Relaxed structures: amorphous Ba0.7La0.3O1.15 on 4H-SiC

The learned potential PET-MAD made the insulator by melting and quenching. DFT then relaxed each cell, the stacks only partly.

A periodic stack with two interfaces, and hydrogen caps where the channel is cut (Ba28C120H24La12O58Si120), relaxed in r2SCAN:
362
Lattice="9.2284 5.328 0 -9.2284 5.328 0 0 0 51.4949" pbc="T T T"
Si -4.599 2.659 0.422
Si -4.626 7.98 0.47
C -0.008 1.78 0.57
C -1.538 4.445 0.572
C 1.521 4.436 0.599
C -7.683 4.45 0.602
C 7.686 4.458 0.609
C -6.168 7.078 0.633
C 0.008 7.115 0.569
C 3.079 7.081 0.626
C 6.167 7.079 0.611
C -4.602 4.442 0.657
C 4.608 4.439 0.668
C -3.065 7.105 0.659
Si -3.057 1.767 2.533
Si -0.003 1.782 2.462
Si 3.057 1.766 2.547
Si -1.529 4.438 2.465
Si 1.525 4.437 2.48
Si 7.696 4.444 2.482
Si 0.002 7.11 2.466
Si 3.063 7.097 2.542
Si 1.532 9.769 2.478
Si -4.612 4.444 2.553
Si 4.616 4.446 2.562
Si -3.059 7.101 2.554
C -1.538 0.888 3.142
C 1.538 0.888 3.142
C -6.152 3.552 3.142
C -3.076 3.552 3.142
C 0 3.552 3.142
C 3.076 3.552 3.142
C 6.152 3.552 3.142
C -4.614 6.216 3.142
C -1.538 6.216 3.142
C 1.538 6.216 3.142
C 4.614 6.216 3.142
C 0 8.88 3.142
Si -1.538 0.888 5.036
Si 1.538 0.888 5.036
Si -6.152 3.552 5.036
Si -3.076 3.552 5.036
Si 0 3.552 5.036
Si 3.076 3.552 5.036
Si 6.152 3.552 5.036
Si -4.614 6.216 5.036
Si -1.538 6.216 5.036
Si 1.538 6.216 5.036
Si 4.614 6.216 5.036
Si 0 8.88 5.036
C -3.076 1.776 5.666
C 0 1.776 5.666
C 3.076 1.776 5.666
C -7.69 4.44 5.666
C -4.614 4.44 5.666
C -1.538 4.44 5.666
C 1.538 4.44 5.666
C 4.614 4.44 5.666
C 7.69 4.44 5.666
C -3.076 7.104 5.666
C 0 7.104 5.666
C 3.076 7.104 5.666
Si -3.076 1.776 7.554
Si 0 1.776 7.554
Si 3.076 1.776 7.554
Si -7.69 4.44 7.554
Si -4.614 4.44 7.554
Si -1.538 4.44 7.554
Si 1.538 4.44 7.554
Si 4.614 4.44 7.554
Si 7.69 4.44 7.554
Si -3.076 7.104 7.554
Si 0 7.104 7.554
Si 3.076 7.104 7.554
C 0 0 8.178
C -4.614 2.664 8.178
C -1.538 2.664 8.178
C 1.538 2.664 8.178
C 4.614 2.664 8.178
C -6.152 5.328 8.178
C -3.076 5.328 8.178
C 0 5.328 8.178
C 3.076 5.328 8.178
C 6.152 5.328 8.178
C -1.538 7.992 8.178
C 1.538 7.992 8.178
Si 0 0 10.071
Si -4.614 2.664 10.071
Si -1.538 2.664 10.071
Si 1.538 2.664 10.071
Si 4.614 2.664 10.071
Si -6.152 5.328 10.071
Si -3.076 5.328 10.071
Si 0 5.328 10.071
Si 3.076 5.328 10.071
Si 6.152 5.328 10.071
Si -1.538 7.992 10.071
Si 1.538 7.992 10.071
C -3.076 1.776 10.702
C 0 1.776 10.702
C 3.076 1.776 10.702
C -7.69 4.44 10.702
C -4.614 4.44 10.702
C -1.538 4.44 10.702
C 1.538 4.44 10.702
C 4.614 4.44 10.702
C 7.69 4.44 10.702
C -3.076 7.104 10.702
C 0 7.104 10.702
C 3.076 7.104 10.702
H -3.076 1.776 11.772
H 0 1.776 11.772
H 3.076 1.776 11.772
H -7.69 4.44 11.772
H -4.614 4.44 11.772
H -1.538 4.44 11.772
H 1.538 4.44 11.772
H 4.614 4.44 11.772
H 7.69 4.44 11.772
H -3.076 7.104 11.772
H 0 7.104 11.772
H 3.076 7.104 11.772
H -3.076 1.776 15.632
H 0 1.776 15.632
H 3.076 1.776 15.632
H -7.69 4.44 15.632
H -4.614 4.44 15.632
H -1.538 4.44 15.632
H 1.538 4.44 15.632
H 4.614 4.44 15.632
H 7.69 4.44 15.632
H -3.076 7.104 15.632
H 0 7.104 15.632
H 3.076 7.104 15.632
C -3.076 1.776 16.702
C 0 1.776 16.702
C 3.076 1.776 16.702
C -7.69 4.44 16.702
C -4.614 4.44 16.702
C -1.538 4.44 16.702
C 1.538 4.44 16.702
C 4.614 4.44 16.702
C 7.69 4.44 16.702
C -3.076 7.104 16.702
C 0 7.104 16.702
C 3.076 7.104 16.702
Si 0 0 17.333
Si -4.614 2.664 17.333
Si -1.538 2.664 17.333
Si 1.538 2.664 17.333
Si 4.614 2.664 17.333
Si -6.152 5.328 17.333
Si -3.076 5.328 17.333
Si 0 5.328 17.333
Si 3.076 5.328 17.333
Si 6.152 5.328 17.333
Si -1.538 7.992 17.333
Si 1.538 7.992 17.333
C 0 0 19.227
C -4.614 2.664 19.227
C -1.538 2.664 19.227
C 1.538 2.664 19.227
C 4.614 2.664 19.227
C -6.152 5.328 19.227
C -3.076 5.328 19.227
C 0 5.328 19.227
C 3.076 5.328 19.227
C 6.152 5.328 19.227
C -1.538 7.992 19.227
C 1.538 7.992 19.227
Si -3.076 1.776 19.85
Si 0 1.776 19.85
Si 3.076 1.776 19.85
Si -7.69 4.44 19.85
Si -4.614 4.44 19.85
Si -1.538 4.44 19.85
Si 1.538 4.44 19.85
Si 4.614 4.44 19.85
Si 7.69 4.44 19.85
Si -3.076 7.104 19.85
Si 0 7.104 19.85
Si 3.076 7.104 19.85
C -3.076 1.776 21.738
C 0 1.776 21.738
C 3.076 1.776 21.738
C -7.69 4.44 21.738
C -4.614 4.44 21.738
C -1.538 4.44 21.738
C 1.538 4.44 21.738
C 4.614 4.44 21.738
C 7.69 4.44 21.738
C -3.076 7.104 21.738
C 0 7.104 21.738
C 3.076 7.104 21.738
Si -1.538 0.888 22.369
Si 1.538 0.888 22.369
Si -6.152 3.552 22.369
Si -3.076 3.552 22.369
Si 0 3.552 22.369
Si 3.076 3.552 22.369
Si 6.152 3.552 22.369
Si -4.614 6.216 22.369
Si -1.538 6.216 22.369
Si 1.538 6.216 22.369
Si 4.614 6.216 22.369
Si 0 8.88 22.369
C -1.538 0.888 24.262
C 1.538 0.888 24.262
C -6.152 3.552 24.262
C -3.076 3.552 24.262
C 0 3.552 24.262
C 3.076 3.552 24.262
C 6.152 3.552 24.262
C -4.614 6.216 24.262
C -1.538 6.216 24.262
C 1.538 6.216 24.262
C 4.614 6.216 24.262
C 0 8.88 24.262
Si -4.628 4.436 24.806
Si -1.522 4.429 24.836
Si -3.074 7.12 24.824
Si 3.07 1.788 24.901
Si -7.693 4.449 24.931
Si 1.546 4.444 24.93
Si 4.605 4.438 24.917
Si 0.01 7.099 24.898
Si 3.076 7.094 24.895
Si 6.144 7.091 24.908
Si -1.528 9.764 24.93
Si -0.008 1.775 24.95
C -1.534 4.424 26.748
C -4.623 4.456 26.68
C -3.059 7.112 26.708
C 3.083 1.808 26.764
C 1.547 4.444 26.829
C 4.611 4.424 26.805
C 0.016 7.075 26.767
C 3.075 7.105 26.765
C 6.108 7.088 26.796
C -1.52 9.744 26.843
C -0.031 1.797 26.884
C -7.671 4.458 26.853
Si -3.076 5.33 26.851
Si -4.658 2.712 27.367
Si 0 5.307 27.45
Si 6.146 5.29 27.432
Si -6.099 5.4 27.395
Si -1.502 7.93 27.435
Si -4.587 7.97 27.436
Si 1.54 7.966 27.401
Si -0.002 0.013 27.53
Si -1.636 2.669 27.474
Si 1.561 2.671 27.501
Si 3.092 5.344 27.473
O -4.787 3.023 28.961
O -5.831 5.482 28.99
O -1.54 7.652 29.02
O -4.335 7.827 29.017
O 1.525 7.884 29.032
O 1.663 2.656 29.113
O -1.954 2.848 29.065
O -0.161 5.176 29.066
O 6.136 5.261 29.066
O 3.148 5.448 29.118
O -9.199 5.337 29.186
Ba -2.889 5.521 29.877
La -7.248 4.422 30.316
La 5.186 6.844 30.384
Ba -0.235 2.461 30.743
Ba 3.528 3.458 30.734
La 1.228 6.148 30.679
Ba -1.718 9.281 30.775
O 0.783 8.088 31.943
O 1.258 4.171 32.041
O 3.518 6.375 32.035
O 6.914 6.469 31.99
O -6.129 4.765 32.303
O -2.238 5.504 32.273
O 5.591 3.513 32.764
Ba -4.616 6.442 33.432
La 2.769 8.157 33.514
La 5.583 5.655 33.723
La -2.159 4.145 34.094
Ba -1.177 7.91 34.085
O -4.083 2.822 34.3
La 1.793 4.217 34.27
O 2.809 2.338 34.803
O -0.226 3.368 35.016
O 1.11 8.542 35.054
Ba 0.475 0.681 35.331
O 7.116 4.866 35.341
O 3.496 5.538 35.364
O -2.737 6.066 35.35
Ba 4.921 3.243 36.217
Ba 4.925 7.361 36.771
Ba 1.207 8.106 37.556
O -8.774 5.231 37.674
Ba -2.948 5.833 38.129
O -5.631 3.585 38.216
O 5.163 5.343 38.172
La 7.427 4.735 38.313
O -4.904 7.377 38.271
Ba 2.777 4.582 38.451
O -1.299 7.875 38.647
Ba -6.915 6.204 39.263
O 2.161 6.598 39.923
O 1.418 3.409 40.178
O -3.045 3.983 40.207
La 3.989 8.208 40.318
O 7.878 5.453 40.391
Ba -0.97 2.565 40.983
O -6.638 4.378 41.081
Ba 0.24 8.613 41.055
La 1.674 5.096 41.806
Ba -2.97 6.028 41.927
Ba 6.246 4.946 42.441
O -0.462 5.887 42.685
O 3.652 5.853 42.898
O -0.596 9.498 43.162
O 1.072 3.412 43.442
O -1.808 1.939 43.572
O -3.373 8.031 43.607
O -3.235 4.781 44.042
Ba 0.387 0.695 44.286
La -0.931 4.089 44.349
Ba -4.181 2.467 44.584
Ba -1.053 7.799 44.817
Ba 2.791 4.584 45.101
Ba -4.494 6.685 45.294
O 0.1 4.55 46.359
O 0.016 9.985 46.444
O -3.302 2.504 46.852
O -2.674 7.079 46.883
O 3.081 2.733 46.979
O 2.68 6.229 47.035
Ba -2.051 4.516 47.965
Ba 7.441 5.982 48.016
Ba -7.446 5.944 48.119
Ba 0.017 7.789 48.118
La 1.701 4.421 48.225
Ba 4.079 7.371 48.692
Ba -4.048 7.805 48.847
O 0.022 5.335 49.746
O -1.702 2.622 49.774
O 1.669 2.611 49.822
O 5.928 5.267 49.834
O 1.759 8.009 49.834
O -0.006 10.605 49.789
O 3.158 5.245 49.88
O -5.944 5.306 49.851
O -3.223 5.497 49.882
O -1.688 8.045 49.857
Si -1.539 2.674 51.372
Si 1.526 2.662 51.427
Si -6.136 5.293 51.433
Si -0.006 5.341 51.371
Si 6.141 5.293 51.425
Si -1.531 8.028 51.448
Si 1.555 8.02 51.424
Si -0.002 10.654 51.396
Si -3.073 5.333 51.453
Si 3.062 5.282 51.478

A periodic stack with two interfaces, and hydrogen caps where the channel is cut (Ba28C120H24La12O58Si120), relaxed in r2SCAN:
362
Lattice="9.2284 5.328 0 -9.2284 5.328 0 0 0 50.7377" pbc="T T T"
Si -1.588 2.611 0.014
Si -9.221 5.323 0.509
C 3.07 1.807 0.592
C -1.546 4.422 0.575
C 1.535 4.439 0.575
C 4.615 4.443 0.58
C -4.629 4.457 0.589
C -3.063 7.101 0.593
C 0.016 7.098 0.624
C 3.069 7.101 0.569
C 6.114 7.086 0.628
C -1.537 9.748 0.647
C -0.015 1.782 0.681
C -7.668 4.449 0.668
Si 3.083 1.788 2.486
Si -4.612 4.446 2.483
Si -1.545 4.439 2.482
Si 1.546 4.443 2.475
Si 4.607 4.445 2.475
Si -3.074 7.097 2.486
Si 0.004 7.093 2.499
Si 3.076 7.093 2.473
Si 6.134 7.102 2.5
Si 0 1.79 2.577
Si -7.674 4.434 2.572
Si -1.55 9.757 2.563
C -1.538 0.888 3.142
C 1.538 0.888 3.142
C -6.152 3.552 3.142
C -3.076 3.552 3.142
C 0 3.552 3.142
C 3.076 3.552 3.142
C 6.152 3.552 3.142
C -4.614 6.216 3.142
C -1.538 6.216 3.142
C 1.538 6.216 3.142
C 4.614 6.216 3.142
C 0 8.88 3.142
Si -1.538 0.888 5.036
Si 1.538 0.888 5.036
Si -6.152 3.552 5.036
Si -3.076 3.552 5.036
Si 0 3.552 5.036
Si 3.076 3.552 5.036
Si 6.152 3.552 5.036
Si -4.614 6.216 5.036
Si -1.538 6.216 5.036
Si 1.538 6.216 5.036
Si 4.614 6.216 5.036
Si 0 8.88 5.036
C -3.076 1.776 5.666
C 0 1.776 5.666
C 3.076 1.776 5.666
C -7.69 4.44 5.666
C -4.614 4.44 5.666
C -1.538 4.44 5.666
C 1.538 4.44 5.666
C 4.614 4.44 5.666
C 7.69 4.44 5.666
C -3.076 7.104 5.666
C 0 7.104 5.666
C 3.076 7.104 5.666
Si -3.076 1.776 7.554
Si 0 1.776 7.554
Si 3.076 1.776 7.554
Si -7.69 4.44 7.554
Si -4.614 4.44 7.554
Si -1.538 4.44 7.554
Si 1.538 4.44 7.554
Si 4.614 4.44 7.554
Si 7.69 4.44 7.554
Si -3.076 7.104 7.554
Si 0 7.104 7.554
Si 3.076 7.104 7.554
C 0 0 8.178
C -4.614 2.664 8.178
C -1.538 2.664 8.178
C 1.538 2.664 8.178
C 4.614 2.664 8.178
C -6.152 5.328 8.178
C -3.076 5.328 8.178
C 0 5.328 8.178
C 3.076 5.328 8.178
C 6.152 5.328 8.178
C -1.538 7.992 8.178
C 1.538 7.992 8.178
Si 0 0 10.071
Si -4.614 2.664 10.071
Si -1.538 2.664 10.071
Si 1.538 2.664 10.071
Si 4.614 2.664 10.071
Si -6.152 5.328 10.071
Si -3.076 5.328 10.071
Si 0 5.328 10.071
Si 3.076 5.328 10.071
Si 6.152 5.328 10.071
Si -1.538 7.992 10.071
Si 1.538 7.992 10.071
C -3.076 1.776 10.702
C 0 1.776 10.702
C 3.076 1.776 10.702
C -7.69 4.44 10.702
C -4.614 4.44 10.702
C -1.538 4.44 10.702
C 1.538 4.44 10.702
C 4.614 4.44 10.702
C 7.69 4.44 10.702
C -3.076 7.104 10.702
C 0 7.104 10.702
C 3.076 7.104 10.702
H -3.076 1.776 11.772
H 0 1.776 11.772
H 3.076 1.776 11.772
H -7.69 4.44 11.772
H -4.614 4.44 11.772
H -1.538 4.44 11.772
H 1.538 4.44 11.772
H 4.614 4.44 11.772
H 7.69 4.44 11.772
H -3.076 7.104 11.772
H 0 7.104 11.772
H 3.076 7.104 11.772
H -3.076 1.776 15.632
H 0 1.776 15.632
H 3.076 1.776 15.632
H -7.69 4.44 15.632
H -4.614 4.44 15.632
H -1.538 4.44 15.632
H 1.538 4.44 15.632
H 4.614 4.44 15.632
H 7.69 4.44 15.632
H -3.076 7.104 15.632
H 0 7.104 15.632
H 3.076 7.104 15.632
C -3.076 1.776 16.702
C 0 1.776 16.702
C 3.076 1.776 16.702
C -7.69 4.44 16.702
C -4.614 4.44 16.702
C -1.538 4.44 16.702
C 1.538 4.44 16.702
C 4.614 4.44 16.702
C 7.69 4.44 16.702
C -3.076 7.104 16.702
C 0 7.104 16.702
C 3.076 7.104 16.702
Si 0 0 17.333
Si -4.614 2.664 17.333
Si -1.538 2.664 17.333
Si 1.538 2.664 17.333
Si 4.614 2.664 17.333
Si -6.152 5.328 17.333
Si -3.076 5.328 17.333
Si 0 5.328 17.333
Si 3.076 5.328 17.333
Si 6.152 5.328 17.333
Si -1.538 7.992 17.333
Si 1.538 7.992 17.333
C 0 0 19.227
C -4.614 2.664 19.227
C -1.538 2.664 19.227
C 1.538 2.664 19.227
C 4.614 2.664 19.227
C -6.152 5.328 19.227
C -3.076 5.328 19.227
C 0 5.328 19.227
C 3.076 5.328 19.227
C 6.152 5.328 19.227
C -1.538 7.992 19.227
C 1.538 7.992 19.227
Si -3.076 1.776 19.85
Si 0 1.776 19.85
Si 3.076 1.776 19.85
Si -7.69 4.44 19.85
Si -4.614 4.44 19.85
Si -1.538 4.44 19.85
Si 1.538 4.44 19.85
Si 4.614 4.44 19.85
Si 7.69 4.44 19.85
Si -3.076 7.104 19.85
Si 0 7.104 19.85
Si 3.076 7.104 19.85
C -3.076 1.776 21.738
C 0 1.776 21.738
C 3.076 1.776 21.738
C -7.69 4.44 21.738
C -4.614 4.44 21.738
C -1.538 4.44 21.738
C 1.538 4.44 21.738
C 4.614 4.44 21.738
C 7.69 4.44 21.738
C -3.076 7.104 21.738
C 0 7.104 21.738
C 3.076 7.104 21.738
Si -1.538 0.888 22.369
Si 1.538 0.888 22.369
Si -6.152 3.552 22.369
Si -3.076 3.552 22.369
Si 0 3.552 22.369
Si 3.076 3.552 22.369
Si 6.152 3.552 22.369
Si -4.614 6.216 22.369
Si -1.538 6.216 22.369
Si 1.538 6.216 22.369
Si 4.614 6.216 22.369
Si 0 8.88 22.369
C -1.538 0.888 24.262
C 1.538 0.888 24.262
C -6.152 3.552 24.262
C -3.076 3.552 24.262
C 0 3.552 24.262
C 3.076 3.552 24.262
C 6.152 3.552 24.262
C -4.614 6.216 24.262
C -1.538 6.216 24.262
C 1.538 6.216 24.262
C 4.614 6.216 24.262
C 0 8.88 24.262
Si -4.636 4.438 24.839
Si -1.532 4.441 24.781
Si 6.141 7.089 24.845
Si 0.008 1.762 24.875
Si 3.075 1.789 24.928
Si 1.55 4.448 24.935
Si 4.607 4.439 24.936
Si -3.078 7.118 24.854
Si 0.021 7.099 24.941
Si 1.534 9.768 24.947
Si 3.082 7.105 24.951
Si -1.535 9.752 24.951
C -1.557 4.422 26.679
C -4.641 4.45 26.727
C 6.144 7.087 26.73
C 0.006 1.758 26.817
C 3.084 1.8 26.805
C 1.535 4.441 26.82
C 4.61 4.448 26.821
C -3.065 7.107 26.76
C 0.038 7.059 26.84
C -7.685 4.453 26.85
Si -3.102 5.327 26.923
C 3.122 7.127 26.859
C -1.545 9.727 26.869
Si -1.552 2.633 26.991
Si -4.547 2.717 27.462
Si 1.555 2.68 27.491
Si 4.625 2.683 27.484
Si -0.03 5.252 27.465
Si 3.075 5.339 27.532
Si 6.137 5.331 27.475
Si -6.14 5.377 27.475
Si -1.497 7.903 27.5
Si 1.577 7.997 27.529
Si -0.014 10.618 27.535
O -4.194 2.968 29.014
O -0.418 4.888 28.992
O 1.444 2.615 29.081
O -5.926 5.4 29.069
O 3.038 5.36 29.149
O 6.104 5.594 29.064
O -1.543 7.612 29.083
O -4.409 7.958 29.075
O 1.611 8.046 29.149
O 9.169 5.346 29.162
Ba -3.334 5.739 30.152
Ba -0.669 2.35 30.515
La -7.375 4.584 30.749
La 4.436 6.726 30.731
Ba -1.94 9.468 30.669
Ba 0.669 6.225 30.778
Ba 3.132 3.074 30.9
O 1.131 1.295 31.923
O -5.512 3.432 31.899
O 6.341 6.135 32.108
O 2.972 5.569 32.197
O 0.352 8.666 32.17
O -1.587 5.268 32.331
O -4.26 6.961 32.279
La -4.272 4.842 33.486
Ba -1.782 7.445 33.482
Ba 2.247 7.486 33.863
Ba -8.585 5.672 34.165
La 5.775 6.227 34.373
O -3.146 3.042 34.709
Ba 3.369 3.229 34.69
O -6.287 4.781 34.748
Ba -0.927 4.306 35.122
O -3.277 6.112 35.279
O -0.055 6.895 35.362
O 3.685 5.741 35.506
O 1.122 2.497 35.695
O 7.06 4.936 35.866
Ba -5.137 5.46 36.977
Ba -2.234 7.565 36.994
O 4.06 2.755 37.11
Ba 1.39 6.545 37.323
O -0.192 4.656 37.839
Ba 4.789 5.18 37.775
La 1.535 2.859 38.003
Ba 8.658 5.196 38.039
O -3.139 6.023 38.894
O 0.707 8.376 38.954
O -6.8 6.179 39.176
O 2.813 4.405 39.323
O -0.399 2.085 39.363
La -1.909 4.049 39.395
O 6.657 4.262 39.441
O -3.954 2.743 39.656
Ba -4.711 7.563 40.073
Ba -6.204 3.862 40.215
Ba -1.103 7.897 40.755
Ba 1.447 5.192 41.216
Ba 5.673 6.185 41.243
Ba 0.667 1.065 41.418
O -1.174 5.036 41.439
O -5.449 5.331 42.436
O 0.378 9.274 42.456
O 3.108 6.647 42.66
O -1.583 1.23 42.776
O -3.111 7.853 42.772
Ba -2.948 5.406 43.131
O 1.775 3.49 43.17
Ba 2.46 8.876 43.755
Ba -5.398 7.489 44
Ba -1.6 9.579 44.114
Ba -0.613 2.971 44.23
La 2.624 5.393 44.636
O 4.24 4.315 45.755
O 2.785 7.411 45.991
O -1.023 1.657 46.307
O 1.066 4.621 46.299
O -2.684 4.903 46.252
O -0.896 8.183 46.323
O -5.256 6.623 46.45
Ba 5.157 6.326 47.317
La 0.928 6.923 47.441
La -2.782 7.224 47.421
La -0.999 3.778 47.543
La -4.948 4.558 47.533
La 2.917 3.187 47.604
Ba 8.805 5.28 48.096
O -4.607 2.753 49.05
O -3.1 5.335 49.011
O 3.089 5.271 48.965
O -4.535 7.985 49.04
O 1.275 2.578 49.087
O 6.361 5.204 49.093
O -6.301 5.417 49.084
O -0.035 5.386 49.052
O -1.414 8.022 49.092
O 1.509 8.249 49.117
O -1.557 2.362 49.159
Si 3.078 5.323 50.609
Si -4.628 2.678 50.676
Si 1.5 2.661 50.7
Si -3.084 5.326 50.664
Si -0.002 5.33 50.688
Si 6.156 5.316 50.688
Si -6.163 5.375 50.7
Si -4.589 8.001 50.679
Si -1.505 7.962 50.707
Si 1.538 8.011 50.719
